Relaxed surfaces of ZrNiPb (F-43m)

Miller indices refer to the conventional cell with roughly a = 6.2 Å. A slab's termination, or an adsorbate's site, needn't be the most stable one. Unless it was free, the lattice is the bulk crystal's, which may come from another functional.

A (100) slab (10 Ni, 10 Pb and 10 Zr atoms), relaxed in r2SCAN:
30
Lattice="6.196 0 0 0 6.196 0 0 0 30.4901" pbc="T T F"
Ni 1.549 4.647 7.796
Pb 3.217 0.119 8.883
Pb 6.077 2.979 8.883
Zr 3.032 3.164 9.161
Zr 0.066 6.13 9.161
Ni 1.549 1.549 10.615
Ni 4.647 4.647 10.615
Zr 0.012 3.109 12.116
Zr 3.086 6.185 12.116
Pb 6.189 0.007 12.177
Pb 3.105 3.091 12.177
Ni 4.647 1.549 13.688
Ni 1.549 4.647 13.691
Zr 0.001 0 15.245
Pb 3.101 0 15.245
Zr 3.097 3.098 15.245
Pb 6.193 3.098 15.245
Ni 1.549 1.549 16.799
Ni 4.647 4.647 16.803
Pb 3.105 3.105 18.313
Pb 6.189 6.189 18.313
Zr 3.086 0.011 18.374
Zr 0.012 3.087 18.374
Ni 4.647 1.549 19.875
Ni 1.549 4.647 19.876
Zr 0.066 0.066 21.329
Zr 3.032 3.032 21.329
Pb 6.077 3.217 21.608
Pb 3.217 6.077 21.608
Ni 1.549 1.549 22.694

A (100) slab (5 Ni, 5 Pb and 5 Zr atoms), relaxed in r2SCAN with the first 6 atoms held:
15
Lattice="4.3813 0 0 0 4.3813 0 0 0 28.9411" pbc="T T F"
Zr 0 0 12.147
Pb 2.191 2.191 12.147
Ni 0 2.191 13.696
Pb 0 0 15.245
Zr 2.191 2.191 15.245
Ni 2.191 0 16.794
Ni 0 2.191 7.696
Pb 0 0 8.963
Zr 2.191 2.191 9.11
Ni 2.191 0 10.615
Pb 2.191 2.191 18.314
Zr 0 0 18.357
Ni 0 2.191 19.87
Zr 2.191 2.191 21.325
Pb 0 0 21.584

A (111) slab (4 Ni, 4 Pb and 4 Zr atoms), relaxed in r2SCAN with the first 6 atoms held:
12
Lattice="4.3813 0 0 -2.1906 3.7943 0 0 0 27.5205" pbc="T T F"
Pb 2.191 1.265 11.077
Ni 0 0 11.972
Zr 0 2.53 12.866
Pb 0 0 14.655
Ni 0 2.53 15.549
Zr 2.191 1.265 16.443
Pb 0 2.53 7.655
Ni 2.191 1.265 8.404
Zr 0 0 9.253
Pb 0 2.53 18.228
Ni 2.191 1.265 19.225
Zr 0 0 19.917

A (110) slab (7 Ni, 7 Pb and 7 Zr atoms), relaxed in r2SCAN:
21
Lattice="4.3813 0 0 0 6.196 0 0 0 28.1438" pbc="T T F"
Pb 0 3.216 7.226
Zr 0 0.071 7.652
Ni 2.191 1.549 7.657
Zr 2.191 3.038 9.632
Ni 0 4.653 9.662
Pb 2.191 6.128 9.75
Zr 0 -0.001 11.899
Ni 2.191 1.526 11.894
Pb 0 3.094 11.858
Zr 2.191 3.069 14.072
Ni 0 4.628 14.072
Pb 2.191 6.165 14.072
Zr 0 -0.001 16.244
Ni 2.191 1.526 16.25
Pb 0 3.094 16.285
Pb 2.191 6.128 18.394
Zr 2.191 3.038 18.512
Ni 0 4.653 18.482
Zr 0 0.071 20.492
Ni 2.191 1.549 20.487
Pb 0 3.216 20.918

A (331) slab (10 Ni, 10 Pb and 10 Zr atoms), relaxed in r2SCAN with the first 12 atoms held:
30
Lattice="4.3813 0 0 2.1906 9.5488 0 0 0 28.504" pbc="T T F"
Pb 4.381 4.021 11.764
Ni 2.191 2.513 12.12
Zr 4.381 1.005 12.475
Pb 2.191 7.538 13.186
Ni 4.381 6.031 13.541
Zr 2.191 4.523 13.897
Pb 2.191 1.508 14.607
Ni 0 0 14.963
Zr 4.381 8.041 15.318
Pb 4.381 5.026 16.029
Ni 2.191 3.518 16.384
Zr 4.381 2.01 16.74
Pb 4.381 2.852 7.608
Ni 2.191 1.471 7.992
Zr 2.191 9.46 8.349
Pb 2.191 6.517 8.667
Ni 4.381 4.984 9.26
Zr 2.191 3.562 9.594
Pb 2.191 0.486 10.401
Ni 2.191 8.526 10.678
Zr 4.381 6.995 10.992
Pb 2.191 8.542 17.472
Ni 4.381 7.051 17.84
Zr 2.191 5.509 18.185
Pb 2.191 2.421 18.812
Ni 4.381 0.971 19.294
Zr 4.381 9.009 19.593
Ni 2.191 4.442 20.482
Pb 4.381 6.1 20.492
Zr 4.381 3.075 20.777
